Relaxed structures from a DFT study of F at the coincidence interface of Rh(111) with β-Si3N4(0001)

They can include metastable forms and reference structures, such as a clean host or a free molecule. Learned potentials proposed many of the starting structures, and made any amorphous part.

A periodic cell (FN96Rh124Si72), relaxed in r2SCAN with the first 67 atoms held:
293
Lattice="13.4368 0 0 -6.7184 11.6366 0 0 0 22.7301" pbc="T T T"
Rh 10.272 2.327 1.402
Rh 6.217 4.758 1.366
Rh -0.51 6.887 1.366
Rh 3.595 9.337 1.402
Rh -5.709 11.634 1.366
Rh -0.433 11.614 1.402
Rh -0.466 2.345 1.535
Rh 4.921 2.306 1.535
Rh 8.904 4.659 1.485
Rh 2.261 6.991 1.535
Rh -1.768 9.264 1.485
Rh 6.298 9.356 1.485
Rh 11.728 0.051 1.618
Rh 7.529 2.377 1.618
Rh 0.896 9.215 1.618
Rh 3.647 0.031 1.661
Rh 8.957 0.002 1.681
Rh 2.267 2.318 1.717
Rh -1.8 4.586 1.661
Rh 0.871 4.637 1.717
Rh 3.578 4.687 1.717
Rh -3.114 6.835 1.651
Rh 4.869 7.025 1.661
Rh 7.474 7.039 1.651
Rh -4.362 9.404 1.651
N 11.208 1.064 20.898
N 2.041 1.397 20.892
N 6.912 1.42 20.898
N 4.489 4.951 20.892
N 0.186 5.294 20.892
N 8.804 5.269 20.897
N -2.246 8.872 20.897
N 6.876 9.138 20.897
N 2.033 9.158 20.898
Si 5.164 1.6 20.961
Si -1.199 2.488 20.961
Si 9.484 3.67 20.998
Si -1.53 5.523 21.014
Si 5.545 6.323 21.014
Si 2.751 7.554 20.961
Si 5.152 9.348 20.998
Si -1.201 10.26 20.998
Si -4.018 11.432 21.014
N -2.229 3.908 21.07
N 4.496 7.736 21.07
N -2.269 11.634 21.07
N 2.239 3.881 22.198
N 8.957 0.002 22.286
Si 10.708 0.246 22.33
Si 7.87 1.396 22.33
Si 1.521 2.25 22.301
N -0.155 2.424 22.279
N 4.697 2.535 22.279
Si 4.01 4.075 22.301
Si 1.185 5.318 22.301
N 2.175 6.682 22.279
N -4.48 7.76 22.282
Si 1.574 10 22.33
N 9.006 2.753 22.417
Si 8.342 6.039 22.371
N 6.59 6.101 22.415
N -1.86 6.539 22.415
Si -2.683 8.087 22.371
Si 7.775 9.152 22.371
N 4.597 10.22 22.417
N -0.169 10.305 22.417
N -4.733 10.638 22.415
Rh 6.295 1.494 3.693
Rh 11.614 1.51 3.698
Rh 8.924 6.151 3.744
Rh -3.103 8.488 3.746
Rh 2.248 8.525 3.694
Rh 7.611 8.543 3.744
Rh 0.882 1.485 3.75
Rh 3.636 1.506 3.815
Rh 8.953 1.518 3.81
Rh -0.477 3.795 3.811
Rh 4.952 3.84 3.758
Rh 7.608 3.849 3.811
Rh 10.293 3.818 3.795
Rh -1.782 6.159 3.787
Rh 0.886 6.189 3.774
Rh 3.564 6.215 3.823
Rh 6.255 6.167 3.786
Rh -0.446 8.479 3.801
Rh 4.907 8.516 3.799
Rh -4.473 10.844 3.784
Rh -1.76 10.824 3.817
Rh 0.89 10.815 3.809
Rh 3.589 10.819 3.805
Rh 6.272 10.82 3.816
Rh 2.241 3.847 3.875
Rh 2.226 0.724 5.944
Rh 4.933 5.343 5.941
Rh -0.447 5.372 5.943
Rh 8.952 7.705 5.879
Rh 4.958 0.72 5.994
Rh 7.623 0.711 5.984
Rh 10.304 0.688 5.974
Rh 12.968 0.712 5.987
Rh 0.869 3.025 5.976
Rh 3.599 3.01 6.007
Rh 6.281 3.017 5.976
Rh 8.964 3.047 5.992
Rh 11.631 3.005 5.972
Rh 2.25 5.368 5.991
Rh 7.609 5.372 5.963
Rh 10.288 5.371 5.952
Rh -1.791 7.695 5.953
Rh 0.899 7.705 5.984
Rh 3.564 7.708 5.984
Rh 6.276 7.706 5.951
Rh -3.128 10.023 5.965
Rh -0.444 10.018 6.015
Rh 2.229 10.008 5.976
Rh 4.936 10.019 6
Rh 7.624 10.038 5.958
Rh 2.216 2.232 8.139
Rh 3.597 4.54 8.134
Rh 6.284 4.54 8.122
Rh -1.772 4.57 8.082
Rh 0.882 4.565 8.118
Rh -3.19 6.936 8.109
Rh -0.436 6.924 8.127
Rh 4.928 6.857 8.079
Rh 7.651 6.928 8.134
Rh -4.475 9.2 8.137
Rh -5.854 11.555 8.139
Rh -3.163 11.586 8.091
Rh -0.459 2.186 8.192
Rh 10.326 2.196 8.167
Rh 7.657 2.252 8.176
Rh 8.988 4.583 8.18
Rh 2.233 6.861 8.187
Rh 3.538 9.184 8.172
Rh 6.277 9.193 8.165
Rh -1.811 9.26 8.172
Rh 2.239 11.509 8.183
Rh -0.396 11.554 8.222
Rh 4.949 2.243 8.269
Rh 0.91 9.188 8.288
Rh 4.907 11.449 8.282
Rh 6.354 6.1 10.2
Rh -1.88 6.17 10.156
Rh 4.877 8.307 10.201
Rh -4.499 10.757 10.202
Rh 9.016 1.403 10.312
Rh -0.402 3.616 10.334
Rh 10.424 3.749 10.309
Rh 2.19 3.777 10.251
Rh 3.686 5.859 10.314
Rh -0.568 8.419 10.342
Rh -1.842 10.938 10.279
Rh 11.603 1.286 10.393
Rh 6.464 1.463 10.372
Rh 7.702 3.77 10.392
Rh 0.662 5.895 10.381
Rh 8.964 6.141 10.44
Rh 0.921 1.393 10.519
Rh 3.529 1.625 10.457
Rh 7.629 8.432 10.485
Rh -3.148 8.504 10.498
Rh 3.53 10.564 10.546
Rh 6.299 10.686 10.463
Rh 5.068 3.77 10.589
Rh 0.888 10.559 10.605
F 2.102 7.438 11.044
N 2.067 1.452 12.28
Si 5.09 1.688 12.345
Si 9.311 3.837 12.342
N 4.497 5.037 12.258
N 8.701 5.424 12.332
N 0.136 5.495 12.334
Si -1.571 5.632 12.334
Si 5.53 6.444 12.299
N 4.461 7.928 12.281
N -2.105 8.794 12.301
N 6.902 9.339 12.26
N 2.156 9.581 12.258
Si 5.173 9.596 12.29
Si -1.078 10.192 12.333
Si -4.006 11.459 12.306
N 11.266 1.273 12.407
N 6.777 1.486 12.412
Si -1.179 2.65 12.358
N 11.097 4.014 12.371
Si 2.713 7.979 12.426
N -2.221 11.595 12.36
N 2.224 4.029 13.591
N 8.969 0.207 13.721
Si 10.712 0.35 13.711
Si 7.87 1.548 13.704
Si 1.559 2.402 13.674
Si 3.954 4.177 13.672
Si 1.19 5.459 13.662
Si 8.22 6.293 13.718
N 2.198 6.935 13.702
N -4.492 7.881 13.657
Si -2.742 8.021 13.71
Si 7.912 9.286 13.684
Si 1.583 10.254 13.737
N -0.172 2.608 13.771
N 4.598 2.552 13.773
N 8.871 2.972 13.757
N -2.076 6.426 13.791
N 6.481 6.471 13.758
N -0.163 10.26 13.796
N 4.707 10.375 13.767
N -4.499 10.675 13.765
N 2.009 1.514 15.142
N 4.473 4.999 15.148
N 0.23 5.435 15.145
N 4.477 0.075 15.157
N 11.225 1.129 15.196
N 6.915 1.535 15.18
Si 5.171 1.691 15.184
Si -1.191 2.55 15.193
Si 9.434 3.797 15.183
N -2.242 3.962 15.163
N 8.703 5.398 15.165
Si -1.529 5.571 15.192
Si 5.496 6.434 15.19
Si 2.721 7.7 15.192
N 4.468 7.863 15.153
N -2.233 8.862 15.174
N 2.044 9.316 15.171
N 6.936 9.28 15.151
Si 5.193 9.471 15.178
Si -1.202 10.285 15.198
Si -3.995 11.539 15.183
N 8.955 0.086 16.618
Si 10.706 0.266 16.612
Si 7.912 1.5 16.601
Si 1.532 2.341 16.599
N -0.216 2.522 16.632
N 4.696 2.531 16.627
N 8.941 2.928 16.617
N 2.235 3.955 16.58
Si 3.982 4.139 16.592
Si 1.196 5.375 16.586
Si 8.237 6.221 16.618
N -2.012 6.407 16.643
N 6.482 6.392 16.633
N 2.222 6.81 16.599
N -4.486 7.828 16.607
Si -2.738 8.011 16.611
Si 7.914 9.246 16.595
Si 1.532 10.117 16.623
N -0.223 10.265 16.643
N 4.713 10.295 16.636
N -4.5 10.679 16.618
N 2 1.456 18.035
N 6.935 1.493 18.046
N 4.494 4.954 18.047
N 8.717 5.337 18.048
N 0.218 5.373 18.034
N 2.001 9.22 18.047
N 6.934 9.241 18.042
N 4.473 0.042 18.087
N 11.215 1.075 18.064
Si 5.181 1.654 18.058
Si -1.2 2.51 18.071
Si 9.45 3.736 18.076
N -2.241 3.928 18.091
Si -1.535 5.539 18.083
Si 5.518 6.384 18.09
Si 2.73 7.617 18.061
N 4.478 7.803 18.087
N -2.229 8.833 18.061
Si 5.184 9.413 18.071
Si -1.205 10.264 18.086
Si -3.996 11.487 18.081
N 8.955 0.024 19.514
Si 10.705 0.204 19.482
Si 7.922 1.448 19.478
Si 1.525 2.29 19.482
N -0.223 2.477 19.5
N 4.704 2.481 19.501
N 8.96 2.867 19.516
N 2.237 3.903 19.489
Si 3.99 4.086 19.473
Si 1.198 5.327 19.471
Si 8.256 6.167 19.501
N 6.506 6.341 19.535
N -2.009 6.379 19.539
N 2.233 6.752 19.483
N -4.483 7.781 19.516
Si -2.736 7.978 19.492
Si 7.906 9.194 19.486
Si 1.523 10.055 19.492
N -0.225 10.242 19.531
N 4.698 10.233 19.53
N -4.506 10.623 19.522

A periodic cell (FN96Rh124Si72), relaxed in r2SCAN with the first 67 atoms held:
293
Lattice="13.4368 0 0 -6.7184 11.6366 0 0 0 22.7301" pbc="T T T"
Rh 10.272 2.327 1.402
Rh 6.217 4.758 1.366
Rh -0.51 6.887 1.366
Rh 3.595 9.337 1.402
Rh -5.709 11.634 1.366
Rh -0.433 11.614 1.402
Rh -0.466 2.345 1.535
Rh 4.921 2.306 1.535
Rh 8.904 4.659 1.485
Rh 2.261 6.991 1.535
Rh -1.768 9.264 1.485
Rh 6.298 9.356 1.485
Rh 11.728 0.051 1.618
Rh 7.529 2.377 1.618
Rh 0.896 9.215 1.618
Rh 3.647 0.031 1.661
Rh 8.957 0.002 1.681
Rh 2.267 2.318 1.717
Rh -1.8 4.586 1.661
Rh 0.871 4.637 1.717
Rh 3.578 4.687 1.717
Rh -3.114 6.835 1.651
Rh 4.869 7.025 1.661
Rh 7.474 7.039 1.651
Rh -4.362 9.404 1.651
N 11.208 1.064 20.898
N 2.041 1.397 20.892
N 6.912 1.42 20.898
N 4.489 4.951 20.892
N 0.186 5.294 20.892
N 8.804 5.269 20.897
N -2.246 8.872 20.897
N 6.876 9.138 20.897
N 2.033 9.158 20.898
Si 5.164 1.6 20.961
Si -1.199 2.488 20.961
Si 9.484 3.67 20.998
Si -1.53 5.523 21.014
Si 5.545 6.323 21.014
Si 2.751 7.554 20.961
Si 5.152 9.348 20.998
Si -1.201 10.26 20.998
Si -4.018 11.432 21.014
N -2.229 3.908 21.07
N 4.496 7.736 21.07
N -2.269 11.634 21.07
N 2.239 3.881 22.198
N 8.957 0.002 22.286
Si 10.708 0.246 22.33
Si 7.87 1.396 22.33
Si 1.521 2.25 22.301
N -0.155 2.424 22.279
N 4.697 2.535 22.279
Si 4.01 4.075 22.301
Si 1.185 5.318 22.301
N 2.175 6.682 22.279
N -4.48 7.76 22.282
Si 1.574 10 22.33
N 9.006 2.753 22.417
Si 8.342 6.039 22.371
N 6.59 6.101 22.415
N -1.86 6.539 22.415
Si -2.683 8.087 22.371
Si 7.775 9.152 22.371
N 4.597 10.22 22.417
N -0.169 10.305 22.417
N -4.733 10.638 22.415
Rh 6.289 1.532 3.69
Rh 11.618 1.549 3.692
Rh 2.254 8.562 3.687
Rh 0.888 1.535 3.762
Rh 3.64 1.549 3.83
Rh 8.957 1.565 3.796
Rh -0.467 3.841 3.825
Rh 4.952 3.88 3.762
Rh 7.607 3.889 3.806
Rh 10.299 3.86 3.802
Rh -1.78 6.194 3.79
Rh 0.887 6.23 3.77
Rh 3.562 6.246 3.823
Rh 6.256 6.203 3.793
Rh 8.928 6.186 3.751
Rh -3.1 8.521 3.75
Rh -0.451 8.524 3.803
Rh 4.914 8.551 3.795
Rh 7.613 8.572 3.751
Rh -4.469 10.877 3.791
Rh -1.766 10.864 3.803
Rh 0.889 10.855 3.805
Rh 3.596 10.859 3.799
Rh 6.291 10.865 3.8
Rh 2.244 3.877 3.874
Rh 10.328 0.776 5.947
Rh -4.474 7.761 5.885
Rh 2.227 0.789 5.95
Rh 4.958 0.788 5.982
Rh 7.623 0.788 5.961
Rh 12.983 0.782 5.965
Rh 0.879 3.107 6.012
Rh 3.594 3.083 6.015
Rh 6.278 3.089 5.982
Rh 8.965 3.115 5.994
Rh 11.648 3.084 5.986
Rh -3.139 5.435 5.966
Rh -0.429 5.439 5.952
Rh 2.254 5.446 6.006
Rh 4.924 5.41 5.951
Rh 7.606 5.429 5.966
Rh -1.779 7.756 5.967
Rh 0.908 7.769 5.965
Rh 3.569 7.774 5.981
Rh 6.279 7.764 5.961
Rh -5.814 10.096 5.968
Rh -3.122 10.081 5.97
Rh -0.449 10.093 6.008
Rh 2.225 10.084 5.957
Rh 4.937 10.075 5.986
Rh 0.875 0.01 8.129
Rh 3.562 0.03 8.099
Rh 8.97 0.004 8.109
Rh 6.275 4.63 8.137
Rh -1.748 4.672 8.099
Rh 4.923 6.942 8.094
Rh -3.165 7.008 8.136
Rh -0.419 7.003 8.128
Rh 7.658 7.008 8.13
Rh -4.467 9.266 8.134
Rh 3.535 9.283 8.149
Rh 6.304 0.043 8.191
Rh 2.232 2.322 8.167
Rh 10.338 2.312 8.155
Rh 7.638 2.364 8.191
Rh 3.588 4.643 8.156
Rh 0.902 4.671 8.162
Rh 8.993 4.675 8.177
Rh -1.798 9.348 8.2
Rh 0.855 9.335 8.202
Rh 6.27 9.268 8.175
Rh 4.949 11.585 8.181
Rh -0.426 2.324 8.267
Rh 4.923 2.338 8.274
Rh 2.232 6.96 8.26
Rh 6.337 6.207 10.186
Rh -1.805 6.288 10.189
Rh -4.515 10.805 10.181
Rh 9.003 1.605 10.312
Rh 2.239 3.875 10.294
Rh 10.47 3.855 10.289
Rh 4.82 8.41 10.293
Rh 2.128 8.617 10.329
Rh 3.593 10.794 10.288
Rh -1.824 11.008 10.293
Rh 11.653 1.414 10.363
Rh 6.406 1.618 10.37
Rh -0.491 8.621 10.415
Rh 6.267 10.787 10.419
Rh 0.939 1.469 10.505
Rh 3.559 1.7 10.513
Rh -0.296 3.83 10.517
Rh 4.983 3.942 10.511
Rh 7.688 3.938 10.463
Rh 3.487 6.09 10.511
Rh 0.824 6.225 10.513
Rh 8.995 6.219 10.456
Rh 7.596 8.505 10.474
Rh -3.146 8.563 10.473
F 1.755 11.394 11.098
N 2.071 1.359 12.28
Si 9.306 3.684 12.331
N 4.482 4.989 12.276
N 0.136 5.272 12.275
N 8.621 5.268 12.279
Si -1.588 5.556 12.316
Si 5.583 6.346 12.314
N -2.227 8.714 12.309
N 6.958 9.255 12.298
Si 5.253 9.478 12.329
Si -1.179 10.068 12.329
Si -4.036 11.361 12.318
N 11.22 1.205 12.39
N 6.747 1.422 12.394
Si 5.063 1.554 12.38
Si -1.204 2.572 12.372
N 11.072 3.947 12.379
Si 2.799 7.486 12.366
N 4.572 7.821 12.379
N 2.079 9.017 12.366
N -2.253 11.495 12.377
N 2.225 3.872 13.585
Si 10.678 0.241 13.684
Si 7.862 1.379 13.679
Si 1.549 2.271 13.677
Si 3.949 4.087 13.68
Si 1.18 5.26 13.678
Si 8.214 6.154 13.71
N 8.936 7.742 13.678
Si -2.766 7.913 13.728
Si 7.929 9.169 13.72
Si 1.563 10.005 13.655
N -0.189 10.156 13.736
N 4.715 10.287 13.75
N 2.227 11.633 13.68
N -0.183 2.504 13.77
N 4.602 2.469 13.779
N 8.872 2.822 13.755
N -2.048 6.341 13.787
N 6.498 6.337 13.781
N 2.255 6.635 13.773
N -4.494 10.57 13.786
N 11.195 1.039 15.173
N 1.996 1.411 15.151
N 6.919 1.421 15.173
Si 5.179 1.611 15.19
Si -1.207 2.449 15.188
Si 9.426 3.678 15.177
N 11.182 3.864 15.157
N 4.475 4.906 15.151
N 0.212 5.304 15.152
N 8.712 5.287 15.16
Si -1.539 5.471 15.197
Si 5.495 6.34 15.194
Si 2.712 7.566 15.182
N 4.462 7.765 15.154
N -2.242 8.782 15.166
N 2.005 9.167 15.156
N 6.93 9.187 15.168
Si 5.179 9.378 15.176
Si -1.2 10.204 15.169
Si -3.989 11.447 15.195
N -2.24 11.632 15.155
Si 10.694 0.191 16.602
Si 7.909 1.411 16.599
Si 1.523 2.265 16.595
N -0.226 2.442 16.623
N 4.702 2.464 16.627
N 8.934 2.845 16.627
N 2.231 3.876 16.579
Si 3.98 4.068 16.597
Si 1.191 5.296 16.595
Si 8.24 6.145 16.605
N -2.013 6.338 16.636
N 6.486 6.321 16.631
N 2.217 6.724 16.621
N 8.95 7.755 16.607
Si -2.738 7.946 16.611
Si 7.91 9.174 16.61
Si 1.526 10.025 16.589
N -0.228 10.195 16.618
N 4.706 10.223 16.626
N -4.498 10.605 16.636
N 2.231 11.634 16.605
N 11.208 1.025 18.047
N 1.996 1.407 18.041
N 6.936 1.439 18.049
N 4.493 4.907 18.041
N 0.214 5.32 18.042
N 8.717 5.287 18.048
N 1.994 9.17 18.041
Si 5.183 1.607 18.065
Si -1.206 2.459 18.063
Si 9.445 3.685 18.073
N 11.192 3.88 18.088
Si -1.538 5.491 18.088
Si 5.518 6.338 18.086
Si 2.725 7.567 18.06
N 4.475 7.756 18.086
N -2.228 8.788 18.051
N 6.931 9.195 18.052
Si 5.179 9.366 18.074
Si -1.203 10.219 18.07
Si -3.995 11.44 18.086
N -2.246 11.634 18.087
N 8.955 0 19.512
Si 10.703 0.183 19.482
Si 7.923 1.423 19.48
Si 1.522 2.268 19.476
N -0.228 2.452 19.494
N 4.704 2.459 19.496
N 8.959 2.843 19.525
N 2.237 3.88 19.49
Si 3.99 4.066 19.477
Si 1.199 5.305 19.476
Si 8.255 6.144 19.491
N 6.506 6.318 19.532
N -2.01 6.357 19.534
N 2.232 6.728 19.495
N 8.955 7.758 19.515
Si -2.735 7.959 19.494
Si 7.907 9.171 19.493
Si 1.521 10.03 19.477
N -0.227 10.219 19.522
N 4.696 10.211 19.525
N -4.505 10.599 19.534

A slab (FN96Rh125Si72), relaxed in r2SCAN with the first 67 atoms held:
294
Lattice="13.4368 0 0 -6.7184 11.6366 0 0 0 34" pbc="T T F"
N 11.208 1.063 15.329
N 2.041 1.396 15.323
N 6.912 1.42 15.329
N 4.489 4.951 15.323
N 0.187 5.293 15.323
N 8.804 5.268 15.328
N -2.246 8.872 15.328
N 6.876 9.137 15.328
N 2.033 9.157 15.329
Si 5.164 1.599 15.392
Si -1.199 2.487 15.392
Si 9.484 3.669 15.429
Si -1.53 5.523 15.445
Si 5.546 6.323 15.445
Si 2.751 7.554 15.392
Si 5.152 9.348 15.429
Si -1.201 10.26 15.429
Si -4.018 11.432 15.445
N -2.229 3.907 15.501
N 4.496 7.736 15.501
N -2.269 11.634 15.501
N 2.239 3.88 16.629
N 8.957 0.001 16.717
Si 1.521 2.249 16.732
N -0.155 2.424 16.71
N 4.697 2.535 16.71
Si 4.01 4.074 16.732
Si 1.185 5.317 16.732
N 2.175 6.682 16.71
N -4.48 7.759 16.713
Si 10.708 0.245 16.761
Si 7.87 1.396 16.761
N 9.006 2.753 16.848
Si 8.342 6.039 16.802
N 6.59 6.101 16.846
N -1.86 6.539 16.846
Si -2.683 8.087 16.802
Si 7.775 9.151 16.802
Si 1.574 9.999 16.761
N 4.597 10.22 16.848
N -0.169 10.304 16.848
N -4.733 10.638 16.846
Rh 6.217 4.757 18.527
Rh -0.51 6.887 18.527
Rh -5.709 11.633 18.527
Rh 10.272 2.327 18.563
Rh 8.904 4.658 18.646
Rh -1.767 9.263 18.646
Rh 3.595 9.336 18.563
Rh 6.298 9.356 18.646
Rh -0.433 11.614 18.563
Rh -0.466 2.344 18.696
Rh 4.921 2.306 18.696
Rh 2.261 6.99 18.696
Rh 3.647 0.03 18.823
Rh 8.957 0.001 18.842
Rh 11.728 0.05 18.779
Rh 7.529 2.376 18.779
Rh -1.799 4.586 18.823
Rh -3.114 6.835 18.813
Rh 4.869 7.025 18.823
Rh 7.474 7.038 18.813
Rh 0.896 9.214 18.779
Rh -4.362 9.404 18.813
Rh 2.267 2.317 18.878
Rh 0.871 4.637 18.878
Rh 3.578 4.686 18.878
F 4.764 10.159 5.396
N -2.236 3.914 6.503
N 4.49 7.766 6.525
N -2.248 11.632 6.51
N 11.129 1.12 6.734
N 2.03 1.423 6.715
N 6.933 1.412 6.711
N 4.514 4.923 6.726
N 0.229 5.301 6.71
N 8.743 5.312 6.717
N -2.244 8.794 6.716
N 1.977 9.154 6.721
N 6.938 9.205 6.74
Si 5.309 9.392 6.66
Si 5.35 1.445 6.946
Si 12.013 2.429 6.942
Si 9.51 3.926 6.949
Si -1.353 5.35 6.946
Si 2.822 7.808 6.937
Si 2.772 0.024 6.95
Si 5.28 6.315 6.966
Si -1.428 10.151 6.953
N 8.95 0 8.105
Si 10.699 0.174 8.056
Si 7.929 1.417 8.064
Si 1.534 2.287 8.067
N 2.249 3.886 8.104
Si 3.994 4.074 8.067
Si 1.223 5.308 8.064
Si 8.239 6.161 8.076
N -4.474 7.754 8.12
Si -2.739 7.944 8.077
Si 7.907 9.16 8.071
Si 1.525 10.033 8.065
N 4.696 10.201 8.12
N 4.664 2.419 8.17
N -0.231 2.517 8.164
N 8.996 2.844 8.171
N -2.044 6.309 8.178
N 6.486 6.395 8.185
N 2.3 6.715 8.163
N -0.245 10.271 8.177
N -4.426 10.582 8.182
N 4.478 0.003 9.593
N 11.222 0.999 9.589
N 1.967 1.42 9.592
N 6.963 1.471 9.591
Si 5.215 1.615 9.63
Si -1.214 2.433 9.622
Si 9.431 3.713 9.636
N -2.24 3.882 9.582
N 4.514 4.88 9.598
N 0.247 5.35 9.589
N 8.687 5.299 9.601
Si -1.501 5.493 9.638
Si 5.509 6.331 9.641
Si 2.721 7.592 9.623
N 4.477 7.765 9.587
N -2.21 8.757 9.601
N 1.964 9.177 9.593
N 6.965 9.22 9.599
Si 5.219 9.383 9.564
Si -1.212 10.199 9.64
Si -4.006 11.466 9.639
N 8.96 0.002 11.048
Si 10.711 0.176 11.014
Si 7.929 1.42 11.023
Si 1.525 2.276 11.023
Si 3.989 4.069 11.025
Si 1.207 5.304 11.022
Si 8.245 6.156 11.032
Si -2.734 7.946 11.032
Si 7.918 9.18 11.027
Si 1.528 10.036 11.023
N 4.712 10.209 11.041
N -0.228 2.455 11.055
N 4.707 2.459 11.06
N 8.956 2.852 11.07
N 2.24 3.882 11.054
N -2.01 6.339 11.073
N 6.495 6.335 11.079
N 2.238 6.73 11.056
N -4.478 7.761 11.059
N -0.226 10.215 11.073
N -4.483 10.607 11.075
N 4.475 0 12.534
N 11.216 1.019 12.474
N 1.995 1.41 12.478
N 6.944 1.444 12.478
Si 5.191 1.607 12.494
Si -1.206 2.458 12.491
Si 9.452 3.694 12.511
N -2.24 3.883 12.531
N 4.502 4.906 12.481
N 0.221 5.327 12.477
N 8.721 5.292 12.486
Si -1.53 5.492 12.518
Si 5.521 6.341 12.519
Si 2.734 7.573 12.492
N 4.481 7.758 12.532
N -2.222 8.787 12.486
N 1.997 9.173 12.478
N 6.939 9.2 12.484
Si 5.188 9.366 12.489
Si -1.205 10.221 12.512
Si -3.993 11.446 12.519
Si 10.709 0.18 13.903
Si 7.927 1.424 13.906
Si 1.52 2.269 13.903
N -0.228 2.453 13.93
N 4.708 2.458 13.932
N 2.239 3.88 13.944
Si 3.994 4.064 13.903
Si 1.203 5.309 13.902
Si 8.256 6.147 13.919
N 2.236 6.73 13.931
Si -2.733 7.958 13.919
Si 7.909 9.174 13.916
Si 1.524 10.033 13.906
N 8.958 0.001 13.954
N 8.963 2.844 13.963
N 6.508 6.32 13.973
N -2.008 6.358 13.971
N -4.48 7.76 13.962
N -0.225 10.222 13.965
N 4.699 10.21 13.956
N -4.502 10.6 13.972
Rh 0.89 1.524 20.922
Rh 6.286 1.528 20.852
Rh 11.619 1.544 20.851
Rh 4.947 3.885 20.922
Rh 0.877 6.217 20.921
Rh 8.921 6.185 20.913
Rh -3.104 8.508 20.912
Rh 2.248 8.555 20.851
Rh 4.915 8.554 20.949
Rh 7.617 8.569 20.912
Rh 3.631 1.54 20.978
Rh 8.953 1.556 20.957
Rh -0.479 3.837 20.979
Rh 2.238 3.872 21.033
Rh 7.598 3.891 20.963
Rh 10.287 3.852 20.952
Rh -1.785 6.183 20.962
Rh 3.564 6.249 20.979
Rh 6.25 6.205 20.963
Rh -0.454 8.508 20.965
Rh 0.888 10.849 20.957
Rh -4.467 10.873 20.963
Rh -1.767 10.855 20.953
Rh 3.593 10.857 20.96
Rh 6.292 10.863 20.966
Rh -0.441 0.771 23.134
Rh 2.244 0.773 23.149
Rh 4.942 0.772 23.141
Rh 7.616 0.775 23.128
Rh 10.303 0.767 23.127
Rh 6.266 3.105 23.134
Rh 8.947 3.104 23.144
Rh 11.637 3.083 23.144
Rh -0.449 5.42 23.149
Rh 4.921 5.428 23.149
Rh 10.289 5.416 23.13
Rh 0.89 7.746 23.134
Rh 3.574 7.767 23.141
Rh 6.268 7.768 23.128
Rh 8.957 7.752 23.093
Rh -3.122 10.074 23.131
Rh -0.45 10.068 23.145
Rh 2.234 10.079 23.129
Rh 4.938 10.086 23.146
Rh 0.886 3.099 23.167
Rh 3.585 3.09 23.167
Rh 2.244 5.433 23.166
Rh 7.595 5.434 23.152
Rh -1.791 7.733 23.152
Rh -5.806 10.091 23.154
Rh -0.458 2.318 25.312
Rh 2.241 2.321 25.339
Rh 4.934 2.316 25.312
Rh 7.61 2.316 25.324
Rh 10.294 2.318 25.305
Rh -1.799 4.644 25.324
Rh 0.894 4.646 25.338
Rh 6.268 4.643 25.323
Rh 8.953 4.648 25.319
Rh 3.58 4.65 25.337
Rh -3.144 6.972 25.298
Rh -0.443 6.977 25.323
Rh 2.241 6.987 25.311
Rh 4.925 6.983 25.323
Rh 7.614 6.986 25.297
Rh -4.472 9.298 25.3
Rh -1.79 9.3 25.32
Rh 0.9 9.304 25.323
Rh 3.583 9.31 25.304
Rh 6.272 9.305 25.32
Rh -5.828 11.635 25.324
Rh -3.129 11.627 25.324
Rh -0.443 11.628 25.304
Rh 2.239 11.63 25.311
Rh 4.924 11.635 25.324
Rh 0.895 1.548 27.476
Rh 3.587 1.544 27.479
Rh 6.271 1.544 27.472
Rh 8.955 1.545 27.47
Rh 11.64 1.551 27.471
Rh -0.455 3.874 27.481
Rh 2.239 3.877 27.492
Rh 4.926 3.876 27.475
Rh 7.612 3.878 27.477
Rh 10.298 3.877 27.476
Rh -1.791 6.206 27.46
Rh 0.896 6.205 27.474
Rh 3.584 6.209 27.479
Rh 6.272 6.202 27.46
Rh 8.956 6.206 27.46
Rh -3.139 8.528 27.462
Rh -0.449 8.528 27.479
Rh 2.243 8.533 27.471
Rh 4.927 8.532 27.475
Rh 7.617 8.529 27.463
Rh -4.483 10.858 27.462
Rh -1.791 10.856 27.476
Rh 0.899 10.858 27.471
Rh 3.581 10.862 27.472
Rh 6.271 10.859 27.478
